Relaxed structures: Pna21 BeSiN2(010) on P-4m2 HgCdTe2(100) [zincblende (110)]

4 cells of BeSiN2(010) on 3 of HgCdTe2(100), with [001] along [010]; the film is strained by −1.1% and −1.4% in the plane and +0.6% along its normal. The learned potential PET-MAD placed the film on the substrate, for up to three pairs of terminations. DFT then relaxed up to 6 Å on each side of the interface, with the rest of the substrate held and the rest of the film rigid, and the same atoms of each slab alone.

The interface (48 Be, 15 Cd, 15 Hg, 96 N, 48 Si and 30 Te atoms), relaxed in r2SCAN+rVV10:
252
Lattice="4.6089 0 0 0 19.6655 0 0 0 53.76" pbc="T T F"
Te 2.302 4.779 7.356
Te 2.302 11.334 7.356
Te 2.302 17.889 7.356
Hg 4.608 6.106 8.155
Hg 4.608 12.661 8.155
Hg 4.608 19.216 8.155
Cd 2.307 3.359 9.796
Cd 2.307 9.914 9.796
Cd 2.307 16.469 9.796
Te 0.002 1.704 9.898
Te 0.002 8.259 9.898
Te 0.002 14.814 9.898
Hg 0 0 12.178
Te 2.304 4.909 12.178
Hg 0 6.555 12.178
Te 2.304 11.464 12.178
Hg 0 13.11 12.178
Te 2.304 18.02 12.178
Te 0 1.646 14.483
Cd 2.304 3.278 14.483
Te 0 8.201 14.483
Cd 2.304 9.833 14.483
Te 0 14.756 14.483
Cd 2.304 16.388 14.483
Hg 0 0 16.787
Te 2.304 4.909 16.787
Hg 0 6.555 16.787
Te 2.304 11.464 16.787
Hg 0 13.11 16.787
Te 2.304 18.02 16.787
Te 0 1.646 19.092
Cd 2.304 3.278 19.092
Te 0 8.201 19.092
Cd 2.304 9.833 19.092
Te 0 14.756 19.092
Cd 2.304 16.388 19.092
Hg 0 0 21.396
Te 2.304 4.909 21.396
Hg 0 6.555 21.396
Te 2.304 11.464 21.396
Hg 0 13.11 21.396
Te 2.304 18.02 21.396
Te 0 1.646 23.701
Cd 2.304 3.278 23.701
Te 0 8.201 23.701
Cd 2.304 9.833 23.701
Te 0 14.756 23.701
Cd 2.304 16.388 23.701
Te 2.071 11.485 25.865
Hg 4.303 13.096 25.884
Hg 4.526 6.555 25.982
Te 2.236 5.019 26.067
Hg 0.083 19.602 26.092
Te 2.357 17.9 26.155
Te 4.432 2.261 27.746
Cd 2.583 9.714 27.883
Cd 2.357 15.87 28.133
Te 0.239 8.28 28.234
Te 0.029 14.163 28.352
Cd 2.064 3.598 28.577
Si 4.139 2.284 30.48
N 2.454 2.446 30.497
N 0.219 5.701 30.535
N 2.479 7.341 30.527
Si 4.129 7.264 30.535
N 2.47 12.307 30.524
N 2.483 17.18 30.451
N 0.209 0.742 30.623
N 0.215 10.712 30.56
Si 4.113 12.245 30.596
N 0.252 15.627 30.749
Be 1.793 0.973 30.775
Be 1.809 5.932 30.783
Be 1.81 10.875 30.793
Si 4.077 17.074 30.827
Be 1.839 15.74 30.889
N 0.152 3.23 31.835
Be 1.892 3.268 31.896
Si 4.216 4.87 31.903
N 0.166 8.188 31.881
Be 1.905 8.185 31.858
Si 4.219 9.815 31.913
N 0.176 13.11 31.95
Be 1.911 13.095 31.907
Be 1.888 18.053 31.924
N 2.469 0.013 32.013
Si 4.205 0.001 32.005
N 2.475 4.903 31.98
N 2.479 9.854 31.975
N 0.163 18.04 32.011
Si 4.227 14.706 32.055
N 2.496 14.769 32.053
N 0.16 0.778 33.449
N 2.454 2.445 33.432
Be 4.197 2.442 33.402
N 0.169 5.657 33.378
Si 1.909 5.72 33.418
Be 4.203 7.346 33.386
N 2.461 7.352 33.432
N 0.17 10.59 33.395
Si 1.911 10.627 33.428
Be 4.204 12.239 33.432
N 2.463 12.271 33.444
N 2.461 17.194 33.446
Si 1.896 0.823 33.456
N 0.173 15.518 33.486
Si 1.91 15.555 33.493
Be 4.204 17.174 33.501
N 2.46 4.897 34.85
Be 4.206 4.895 34.848
N 0.168 3.222 34.873
Si 1.907 3.27 34.862
N 0.17 8.131 34.873
Si 1.91 8.167 34.853
N 2.461 9.806 34.852
Be 4.208 9.794 34.851
N 0.172 13.054 34.884
Si 1.91 13.079 34.866
N 2.468 14.718 34.885
Be 4.21 14.706 34.904
N 0.172 17.984 34.895
Si 1.909 18.022 34.876
N 2.46 19.648 34.863
Be 4.203 19.654 34.885
N 0.155 0.784 36.33
Be 1.902 0.788 36.314
Si 4.213 2.415 36.313
N 2.477 2.459 36.294
N 0.155 5.701 36.33
Be 1.902 5.705 36.314
Si 4.213 7.331 36.313
N 2.477 7.375 36.294
N 0.155 10.617 36.33
Be 1.902 10.621 36.314
Si 4.213 12.247 36.313
N 2.477 12.291 36.294
N 0.155 15.533 36.33
Be 1.902 15.537 36.314
N 2.477 17.208 36.294
Si 4.213 17.164 36.313
N 0.155 3.243 37.737
N 0.155 8.159 37.737
N 0.155 13.076 37.737
N 0.155 17.992 37.737
N 2.476 0.001 37.773
Be 1.902 3.246 37.754
N 2.476 4.917 37.773
Si 4.213 4.873 37.755
Be 1.902 8.162 37.754
N 2.476 9.833 37.773
Si 4.213 9.789 37.755
Be 1.902 13.079 37.754
N 2.476 14.75 37.773
Si 4.213 14.706 37.755
Be 1.902 17.995 37.754
Si 4.213 19.622 37.755
N 0.172 0.762 39.182
Si 1.908 0.805 39.2
N 2.461 2.435 39.218
Be 4.208 2.432 39.201
N 0.172 5.678 39.182
Si 1.908 5.722 39.2
Be 4.208 7.348 39.201
N 2.461 7.352 39.218
N 0.172 10.594 39.182
Si 1.908 10.638 39.2
N 2.461 12.268 39.218
Be 4.208 12.265 39.201
N 0.172 15.511 39.182
Si 1.908 15.554 39.2
N 2.461 17.184 39.218
Be 4.208 17.181 39.201
Si 1.909 3.264 40.642
N 2.461 4.894 40.624
Be 4.208 4.89 40.641
Si 1.909 8.18 40.642
N 2.461 9.81 40.624
Be 4.208 9.806 40.641
Si 1.909 13.097 40.642
N 2.461 14.726 40.624
Be 4.208 14.723 40.641
Si 1.909 18.013 40.642
N 2.461 19.643 40.624
Be 4.208 19.639 40.641
N 0.172 3.219 40.661
N 0.172 8.136 40.661
N 0.172 13.052 40.661
N 0.172 17.969 40.661
N 0.155 0.786 42.098
Be 1.902 0.788 42.089
Si 4.213 2.415 42.088
N 2.477 2.459 42.069
N 0.155 5.702 42.098
Be 1.902 5.705 42.089
Si 4.213 7.331 42.088
N 2.477 7.375 42.069
N 0.155 10.618 42.098
Be 1.902 10.621 42.089
Si 4.213 12.247 42.088
N 2.477 12.291 42.069
N 0.155 15.535 42.098
Be 1.902 15.537 42.089
N 2.477 17.208 42.069
Si 4.213 17.164 42.088
N 2.474 0.005 43.538
N 0.159 3.24 43.504
Be 1.896 3.256 43.484
N 2.474 4.922 43.538
Si 4.212 4.87 43.509
N 0.159 8.157 43.504
Be 1.896 8.172 43.484
N 2.474 9.838 43.538
Si 4.212 9.787 43.509
N 0.159 13.073 43.504
Be 1.896 13.089 43.484
Si 4.212 14.703 43.509
N 2.474 14.755 43.538
N 0.159 17.989 43.504
Be 1.896 18.005 43.484
Si 4.212 19.62 43.509
N 0.175 0.747 44.955
Si 1.908 0.804 44.987
N 2.478 2.417 45.003
N 0.175 5.663 44.955
Si 1.908 5.721 44.987
N 2.478 7.334 45.003
N 0.175 10.579 44.955
Si 1.908 10.637 44.987
N 2.478 12.25 45.003
N 0.175 15.496 44.955
Si 1.908 15.553 44.987
N 2.478 17.166 45.003
Be 4.213 2.403 45.055
Be 4.213 7.319 45.055
Be 4.213 12.236 45.055
Be 4.213 17.152 45.055
Si 1.758 3.402 46.192
Be 4.116 4.682 46.191
Si 1.758 8.318 46.192
Be 4.116 9.599 46.191
Si 1.758 13.234 46.192
Be 4.116 14.515 46.191
Si 1.758 18.151 46.192
Be 4.116 19.431 46.191
N 0.161 3.23 46.424
N 2.521 4.876 46.355
N 0.161 8.146 46.424
N 2.521 9.792 46.355
N 0.161 13.062 46.424
N 2.521 14.709 46.355
N 0.161 17.979 46.424
N 2.521 19.625 46.355

The strained slab of Pna21 BeSiN2(010) alone (48 Be, 96 N and 48 Si atoms), relaxed in r2SCAN+rVV10:
192
Lattice="4.6089 0 0 0 19.6655 0 0 0 30.24" pbc="T T F"
N 0.212 0.812 7.226
N 2.465 2.456 7.161
N 0.212 5.728 7.226
N 2.465 7.372 7.161
N 0.212 10.645 7.226
N 2.465 12.289 7.161
N 0.212 15.561 7.226
N 2.465 17.205 7.161
Be 1.814 0.993 7.382
Si 4.064 2.291 7.381
Be 1.814 5.909 7.383
Si 4.064 7.207 7.381
Be 1.814 10.825 7.382
Si 4.064 12.124 7.381
Be 1.814 15.742 7.383
Si 4.064 17.04 7.381
Be 1.906 3.284 8.528
Be 1.905 8.2 8.528
Be 1.906 13.116 8.528
Be 1.905 18.032 8.528
N 2.477 0.013 8.634
N 0.174 3.266 8.586
N 2.477 4.929 8.634
Si 4.215 4.883 8.598
N 0.173 8.182 8.585
N 2.477 9.845 8.634
Si 4.214 9.8 8.598
N 0.174 13.099 8.586
Si 4.215 14.716 8.598
N 2.477 14.762 8.634
N 0.173 18.015 8.586
Si 4.214 19.632 8.598
N 0.167 0.761 10.057
Si 1.908 0.807 10.079
N 2.463 2.441 10.086
Be 4.202 2.423 10.097
N 0.167 5.677 10.057
Si 1.908 5.724 10.079
Be 4.202 7.339 10.097
N 2.464 7.357 10.085
N 0.167 10.594 10.057
Si 1.908 10.64 10.079
N 2.463 12.273 10.086
Be 4.202 12.256 10.097
N 0.167 15.51 10.057
Si 1.908 15.556 10.079
N 2.464 17.19 10.085
Be 4.202 17.172 10.097
N 0.172 3.225 11.525
Si 1.91 3.262 11.504
N 2.461 4.895 11.498
Be 4.206 4.889 11.508
N 0.172 8.142 11.525
Si 1.91 8.178 11.504
N 2.461 9.812 11.498
Be 4.206 9.806 11.508
N 0.172 13.058 11.525
Si 1.91 13.095 11.504
N 2.461 14.728 11.498
Be 4.206 14.722 11.508
N 0.172 17.975 11.525
Si 1.91 18.011 11.504
N 2.461 19.644 11.498
Be 4.206 19.639 11.508
N 2.476 2.46 12.933
N 2.476 7.376 12.933
N 2.476 12.293 12.933
N 2.476 17.209 12.933
N 0.154 0.786 12.969
Be 1.901 0.79 12.953
Si 4.212 2.416 12.952
N 0.154 5.702 12.969
Be 1.901 5.706 12.953
Si 4.212 7.332 12.952
N 0.154 10.619 12.969
Be 1.901 10.623 12.953
Si 4.212 12.249 12.952
N 0.154 15.535 12.969
Be 1.901 15.539 12.953
Si 4.212 17.165 12.952
N 2.475 0.002 14.412
N 0.154 3.245 14.377
Be 1.901 3.248 14.394
N 2.475 4.918 14.412
Si 4.212 4.874 14.394
N 0.154 8.161 14.377
Be 1.901 8.164 14.394
N 2.475 9.835 14.412
Si 4.212 9.791 14.394
N 0.154 13.077 14.377
Be 1.901 13.08 14.394
Si 4.212 14.707 14.394
N 2.475 14.751 14.412
N 0.154 17.994 14.377
Be 1.901 17.997 14.394
Si 4.212 19.623 14.394
N 0.171 0.763 15.821
Si 1.908 0.807 15.839
Be 4.208 2.433 15.84
N 0.171 5.679 15.821
Si 1.908 5.723 15.839
Be 4.208 7.35 15.84
N 0.171 10.596 15.821
Si 1.908 10.64 15.839
Be 4.208 12.266 15.84
N 0.171 15.512 15.821
Si 1.908 15.556 15.839
Be 4.208 17.183 15.84
N 2.46 2.437 15.858
N 2.46 7.353 15.858
N 2.46 12.269 15.858
N 2.46 17.186 15.858
N 0.171 3.221 17.301
Si 1.908 3.265 17.282
N 2.46 4.895 17.263
Be 4.207 4.892 17.28
N 0.171 8.137 17.301
Si 1.908 8.182 17.282
N 2.46 9.811 17.263
Be 4.207 9.808 17.28
N 0.171 13.054 17.301
Si 1.908 13.098 17.282
N 2.46 14.728 17.263
Be 4.207 14.724 17.28
N 0.171 17.97 17.301
Si 1.908 18.015 17.282
N 2.46 19.644 17.263
Be 4.207 19.641 17.28
N 0.155 0.787 18.737
Be 1.901 0.79 18.729
Si 4.212 2.416 18.727
N 2.476 2.46 18.708
N 0.155 5.704 18.737
Be 1.901 5.706 18.729
Si 4.212 7.332 18.727
N 2.476 7.376 18.708
N 0.155 10.62 18.737
Be 1.901 10.623 18.729
Si 4.212 12.249 18.727
N 2.476 12.293 18.708
N 0.155 15.536 18.737
Be 1.901 15.539 18.729
N 2.476 17.209 18.708
Si 4.212 17.165 18.727
N 0.159 3.242 20.144
Be 1.896 3.257 20.123
Si 4.212 4.872 20.148
N 0.159 8.158 20.144
Be 1.896 8.174 20.123
Si 4.212 9.788 20.148
N 0.159 13.075 20.144
Be 1.896 13.09 20.123
Si 4.212 14.705 20.148
N 0.159 17.991 20.144
Be 1.896 18.007 20.123
Si 4.212 19.621 20.148
N 2.473 0.007 20.177
N 2.473 4.923 20.177
N 2.473 9.84 20.177
N 2.473 14.756 20.177
N 0.174 0.748 21.595
Si 1.907 0.806 21.627
N 2.478 2.419 21.643
N 0.174 5.665 21.595
Si 1.907 5.722 21.627
N 2.478 7.335 21.643
N 0.174 10.581 21.595
Si 1.907 10.639 21.627
N 2.478 12.252 21.643
N 0.174 15.497 21.595
Si 1.907 15.555 21.627
N 2.478 17.168 21.643
Be 4.212 2.404 21.694
Be 4.212 7.321 21.694
Be 4.212 12.237 21.694
Be 4.212 17.153 21.694
Si 1.758 3.403 22.831
Be 4.115 4.684 22.831
Si 1.758 8.319 22.831
Be 4.115 9.6 22.831
Si 1.758 13.236 22.831
Be 4.115 14.517 22.831
Si 1.758 18.152 22.831
Be 4.115 19.433 22.831
N 2.52 4.877 22.994
N 2.52 9.794 22.994
N 2.52 14.71 22.994
N 2.52 19.627 22.994
N 0.161 3.231 23.063
N 0.161 8.148 23.063
N 0.161 13.064 23.063
N 0.161 17.98 23.063

The interface (48 Be, 15 Cd, 15 Hg, 96 N, 48 Si and 30 Te atoms), relaxed in r2SCAN+rVV10:
252
Lattice="4.6089 0 0 0 19.6655 0 0 0 53.76" pbc="T T F"
Te 2.302 4.779 7.37
Te 2.302 11.334 7.37
Te 2.302 17.889 7.37
Hg 4.608 6.106 8.169
Hg 4.608 12.661 8.169
Hg 4.608 19.216 8.169
Cd 2.307 3.359 9.81
Cd 2.307 9.914 9.81
Cd 2.307 16.469 9.81
Te 0.002 1.704 9.912
Te 0.002 8.259 9.912
Te 0.002 14.814 9.912
Hg 0 0 12.192
Te 2.304 4.909 12.192
Hg 0 6.555 12.192
Te 2.304 11.464 12.192
Hg 0 13.11 12.192
Te 2.304 18.02 12.192
Te 0 1.646 14.497
Cd 2.304 3.278 14.497
Te 0 8.201 14.497
Cd 2.304 9.833 14.497
Te 0 14.756 14.497
Cd 2.304 16.388 14.497
Hg 0 0 16.801
Te 2.304 4.909 16.801
Hg 0 6.555 16.801
Te 2.304 11.464 16.801
Hg 0 13.11 16.801
Te 2.304 18.02 16.801
Te 0 1.646 19.106
Cd 2.304 3.278 19.106
Te 0 8.201 19.106
Cd 2.304 9.833 19.106
Te 0 14.756 19.106
Cd 2.304 16.388 19.106
Hg 0 0 21.41
Te 2.304 4.909 21.41
Hg 0 6.555 21.41
Te 2.304 11.464 21.41
Hg 0 13.11 21.41
Te 2.304 18.02 21.41
Te 0 1.646 23.715
Cd 2.304 3.278 23.715
Te 0 8.201 23.715
Cd 2.304 9.833 23.715
Te 0 14.756 23.715
Cd 2.304 16.388 23.715
Hg 4.48 6.351 25.772
Hg 0.099 0.036 25.992
Te 2.192 4.822 25.975
Te 2.371 18.177 26.038
Te 2.409 11.339 26.188
Hg 0.126 13.09 26.189
Te 0.073 15.479 27.724
Cd 2.377 9.103 27.888
Te 4.222 1.85 28.103
Te 0.1 7.523 28.292
Cd 1.771 3.443 28.403
Cd 2.324 16.835 28.573
N 0.715 4.268 30.394
N 0.568 18.875 30.447
Si 4.509 0.749 30.481
Si 0.021 5.801 30.513
Si 4.553 15.421 30.506
N 2.844 15.655 30.536
N 2.825 0.843 30.623
N 2.952 5.846 30.591
N 0.709 9.172 30.594
N 2.939 10.774 30.592
N 0.604 13.911 30.588
Be 2.253 4.396 30.817
Be 2.257 9.28 30.833
Si 4.572 10.595 30.823
Be 2.15 14.116 30.756
Be 2.109 19.069 30.767
N 0.538 1.737 31.831
Be 0.016 3.37 31.834
N 0.533 16.443 31.83
Be 4.577 18.099 31.826
Si 2.277 1.748 31.927
N 0.625 6.679 31.895
Si 2.363 6.694 31.949
Si 2.266 16.503 31.939
N 2.879 3.389 31.972
Be 0.06 8.301 31.953
N 2.926 8.326 32.018
N 0.602 11.597 32.019
Si 2.333 11.629 31.982
Be 0.013 13.231 31.963
N 2.877 13.243 32.016
N 2.829 18.12 31.977
Be 4.577 0.931 33.362
N 2.828 0.951 33.397
N 0.586 4.183 33.396
Si 2.325 4.219 33.415
Be 0.018 5.84 33.392
N 2.878 5.863 33.397
N 2.88 10.781 33.415
Si 2.296 14.068 33.44
N 2.837 15.697 33.383
Be 4.584 15.684 33.382
N 0.551 18.929 33.402
Si 2.289 18.972 33.409
N 0.599 9.105 33.453
Si 2.332 9.145 33.451
Be 0.016 10.767 33.477
N 0.566 14.031 33.453
Be 2.3 1.744 34.845
Si 0.014 3.379 34.835
N 2.884 3.42 34.837
Be 2.295 16.513 34.849
Si 4.607 18.137 34.836
N 2.868 18.168 34.835
N 0.552 1.744 34.853
N 0.569 6.656 34.86
Be 2.314 6.658 34.855
Si 0.02 8.286 34.862
N 2.893 8.326 34.855
N 0.565 11.588 34.881
Be 2.308 11.596 34.87
Si 0.002 13.221 34.861
N 2.876 13.249 34.851
N 0.547 16.498 34.854
Si 0.007 0.921 36.292
N 2.879 0.965 36.311
N 0.559 4.208 36.274
Be 2.306 4.211 36.291
Si 0.007 5.837 36.292
N 2.879 5.882 36.311
N 0.559 9.124 36.274
Be 2.306 9.127 36.291
Si 0.007 10.753 36.292
N 2.879 10.798 36.311
N 0.559 14.04 36.274
Be 2.306 14.044 36.291
Si 0.007 15.67 36.292
N 2.879 15.714 36.311
N 0.559 18.957 36.274
Be 2.306 18.96 36.291
N 0.575 1.726 37.719
Si 2.311 1.77 37.738
Be 0 3.396 37.739
N 0.575 6.643 37.719
Si 2.311 6.686 37.738
Be 0 8.313 37.739
N 0.575 11.559 37.719
Si 2.311 11.603 37.738
Be 0 13.229 37.739
N 0.575 16.475 37.719
Si 2.311 16.519 37.738
Be 0 18.145 37.739
N 2.862 3.4 37.755
N 2.862 8.317 37.755
N 2.862 13.233 37.755
N 2.862 18.149 37.755
Be 0 0.939 39.18
N 2.862 0.942 39.163
N 0.574 4.184 39.198
Si 2.311 4.228 39.18
Be 0 5.855 39.18
N 2.862 5.858 39.163
N 0.574 9.101 39.198
Si 2.311 9.145 39.18
Be 0 10.771 39.18
N 2.862 10.774 39.163
N 0.574 14.017 39.198
Si 2.311 14.061 39.18
Be 0 15.688 39.18
N 2.862 15.691 39.163
N 0.574 18.933 39.198
Si 2.311 18.977 39.18
N 0.559 1.75 40.644
Be 2.307 1.753 40.626
Si 0.007 3.379 40.625
N 2.879 3.423 40.607
N 0.559 6.666 40.644
Be 2.307 6.669 40.626
Si 0.007 8.296 40.625
N 2.879 8.339 40.607
N 0.559 11.582 40.644
Be 2.307 11.585 40.626
Si 0.007 13.212 40.625
N 2.879 13.256 40.607
N 0.559 16.499 40.644
Be 2.307 16.502 40.626
Si 0.007 18.128 40.625
N 2.879 18.172 40.607
N 0.559 4.208 42.05
N 0.559 9.124 42.05
N 0.559 14.04 42.05
N 0.559 18.957 42.05
Si 0.007 0.921 42.068
N 2.882 0.959 42.08
Be 2.306 4.211 42.066
Si 0.007 5.837 42.068
N 2.882 5.876 42.08
Be 2.306 9.127 42.066
Si 0.007 10.753 42.068
N 2.882 10.792 42.08
Be 2.306 14.044 42.066
Si 0.007 15.67 42.068
N 2.882 15.708 42.08
Be 2.306 18.96 42.066
N 0.579 1.728 43.485
Si 2.313 1.769 43.495
N 2.86 3.406 43.52
Be 4.607 3.39 43.465
N 0.579 6.644 43.485
Si 2.313 6.685 43.495
N 2.86 8.323 43.52
Be 4.607 8.307 43.465
N 0.579 11.56 43.485
Si 2.313 11.601 43.495
N 2.86 13.239 43.52
Be 4.607 13.223 43.465
N 0.579 16.477 43.485
Si 2.313 16.518 43.495
Be 4.607 18.139 43.465
N 2.86 18.155 43.52
N 2.871 0.94 44.933
N 2.871 5.856 44.933
N 2.871 10.773 44.933
N 2.871 15.689 44.933
Be 0.013 0.901 45.025
N 0.585 4.192 44.979
Si 2.32 4.23 44.973
Be 0.013 5.817 45.025
N 0.585 9.108 44.979
Si 2.32 9.147 44.973
Be 0.013 10.734 45.025
N 0.585 14.025 44.979
Si 2.32 14.063 44.973
Be 0.013 15.65 45.025
N 0.585 18.941 44.979
Si 2.32 18.98 44.973
Be 2.19 1.873 46.186
Si 4.534 3.138 46.15
Be 2.19 6.79 46.186
Si 4.534 8.054 46.15
Be 2.19 11.706 46.186
Si 4.534 12.971 46.15
Be 2.19 16.622 46.186
Si 4.534 17.887 46.15
N 2.904 3.365 46.336
N 2.904 8.282 46.336
N 2.904 13.198 46.336
N 2.904 18.115 46.336
N 0.636 1.698 46.406
N 0.636 6.615 46.406
N 0.636 11.531 46.406
N 0.636 16.448 46.406

The strained slab of Pna21 BeSiN2(010) alone (48 Be, 96 N and 48 Si atoms), relaxed in r2SCAN+rVV10:
192
Lattice="4.6089 0 0 0 19.6655 0 0 0 30.24" pbc="T T F"
N 2.899 0.912 7.23
N 0.63 4.163 7.157
N 2.899 5.828 7.23
N 0.63 9.08 7.157
N 2.899 10.745 7.23
N 0.63 13.996 7.157
N 2.899 15.661 7.23
N 0.63 18.912 7.157
Si 4.53 0.687 7.409
Be 2.189 4.324 7.366
Si 4.53 5.603 7.409
Be 2.189 9.241 7.366
Si 4.53 10.52 7.409
Be 2.189 14.157 7.366
Si 4.53 15.436 7.409
Be 2.189 19.073 7.366
Be 0.007 3.366 8.547
Be 0.007 8.283 8.547
Be 0.007 13.199 8.547
Be 0.007 18.115 8.547
N 0.579 1.74 8.589
Si 2.317 1.773 8.593
N 2.869 3.401 8.638
N 0.579 6.657 8.589
Si 2.316 6.69 8.594
N 2.869 8.317 8.638
N 0.579 11.573 8.589
Si 2.317 11.606 8.594
N 2.869 13.233 8.638
N 0.579 16.489 8.589
Si 2.317 16.523 8.594
N 2.869 18.15 8.638
Be 4.603 0.934 10.095
N 2.857 0.95 10.052
N 0.572 4.189 10.086
Si 2.308 4.227 10.075
N 2.856 5.866 10.052
Be 4.603 5.85 10.096
N 0.572 9.106 10.086
Si 2.308 9.144 10.075
N 2.857 10.783 10.052
Be 4.603 10.767 10.096
N 0.572 14.022 10.086
Si 2.308 14.06 10.075
N 2.856 15.699 10.052
Be 4.603 15.683 10.096
N 0.572 18.939 10.086
Si 2.308 18.976 10.075
N 0.557 1.75 11.526
Be 2.303 1.755 11.509
Si 0.005 3.384 11.507
N 2.877 3.419 11.497
N 0.557 6.666 11.526
Be 2.303 6.671 11.509
Si 0.005 8.3 11.507
N 2.877 8.335 11.497
N 0.557 11.582 11.526
Be 2.303 11.588 11.509
Si 0.005 13.217 11.507
N 2.877 13.251 11.497
N 0.557 16.499 11.527
Be 2.304 16.504 11.509
Si 0.005 18.133 11.507
N 2.877 18.168 11.497
N 0.557 4.208 12.932
Be 2.304 4.212 12.949
N 0.557 9.125 12.932
Be 2.304 9.128 12.949
N 0.557 14.041 12.932
Be 2.304 14.045 12.949
N 0.557 18.958 12.932
Be 2.304 18.961 12.949
Si 0.004 0.922 12.951
N 2.877 0.966 12.97
Si 0.004 5.838 12.951
N 2.877 5.883 12.97
Si 0.004 10.754 12.951
N 2.877 10.799 12.97
Si 0.004 15.671 12.951
N 2.877 15.715 12.97
N 0.572 1.727 14.377
Si 2.309 1.771 14.396
N 2.86 3.401 14.413
Be 4.606 3.397 14.398
N 0.572 6.643 14.377
Si 2.309 6.687 14.396
N 2.86 8.318 14.413
Be 4.606 8.314 14.398
N 0.572 11.56 14.377
Si 2.309 11.604 14.396
N 2.86 13.234 14.413
Be 4.606 13.23 14.398
N 0.572 16.476 14.377
Si 2.309 16.52 14.396
Be 4.606 18.146 14.398
N 2.86 18.15 14.413
N 2.86 0.943 15.821
Be 4.607 0.94 15.838
Si 2.308 4.229 15.838
N 2.86 5.859 15.821
Be 4.607 5.856 15.838
Si 2.308 9.146 15.838
N 2.86 10.775 15.821
Be 4.607 10.772 15.838
Si 2.308 14.062 15.838
N 2.86 15.692 15.821
Be 4.607 15.689 15.838
Si 2.308 18.978 15.838
N 0.572 4.185 15.856
N 0.572 9.101 15.856
N 0.572 14.018 15.856
N 0.572 18.934 15.856
N 0.557 1.75 17.302
Be 2.304 1.754 17.284
Si 0.004 3.38 17.283
N 2.876 3.424 17.265
N 0.557 6.667 17.302
Be 2.304 6.67 17.284
Si 0.004 8.297 17.283
N 2.876 8.34 17.265
N 0.557 11.583 17.302
Be 2.304 11.586 17.284
Si 0.004 13.213 17.283
N 2.876 13.257 17.265
N 0.557 16.5 17.302
Be 2.304 16.503 17.284
Si 0.004 18.129 17.283
N 2.876 18.173 17.265
Si 0.004 0.922 18.726
N 2.879 0.96 18.738
N 0.557 4.208 18.708
Be 2.304 4.212 18.725
Si 0.004 5.838 18.726
N 2.879 5.877 18.738
N 0.557 9.125 18.708
Be 2.304 9.128 18.725
Si 0.004 10.754 18.726
N 2.879 10.793 18.738
N 0.557 14.041 18.708
Be 2.304 14.045 18.725
Si 0.004 15.671 18.726
N 2.879 15.709 18.738
N 0.557 18.958 18.708
Be 2.304 18.961 18.725
N 0.577 1.728 20.143
Be 4.604 3.391 20.124
N 0.577 6.645 20.143
Be 4.604 8.307 20.124
N 0.577 11.561 20.143
Be 4.604 13.224 20.124
N 0.577 16.478 20.143
Be 4.604 18.14 20.124
Si 2.31 1.77 20.153
N 2.857 3.407 20.178
Si 2.31 6.686 20.153
N 2.857 8.323 20.178
Si 2.31 11.602 20.153
N 2.857 13.24 20.178
Si 2.31 16.519 20.153
N 2.857 18.156 20.178
N 2.868 0.941 21.591
N 0.582 4.193 21.637
Si 2.317 4.231 21.631
N 2.868 5.857 21.591
N 0.582 9.109 21.637
Si 2.317 9.148 21.631
N 2.868 10.774 21.591
N 0.582 14.026 21.637
Si 2.317 14.064 21.631
N 2.868 15.69 21.591
N 0.582 18.942 21.637
Si 2.317 18.98 21.631
Be 0.01 0.902 21.683
Be 0.01 5.818 21.683
Be 0.01 10.735 21.683
Be 0.01 15.651 21.683
Be 2.188 1.874 22.844
Si 4.532 3.139 22.809
Be 2.188 6.79 22.844
Si 4.532 8.055 22.809
Be 2.188 11.707 22.844
Si 4.532 12.971 22.809
Be 2.188 16.623 22.844
Si 4.532 17.888 22.809
N 2.901 3.366 22.994
N 2.901 8.283 22.994
N 2.901 13.199 22.994
N 2.901 18.116 22.994
N 0.633 1.699 23.064
N 0.633 6.616 23.064
N 0.633 11.532 23.064
N 0.633 16.448 23.064
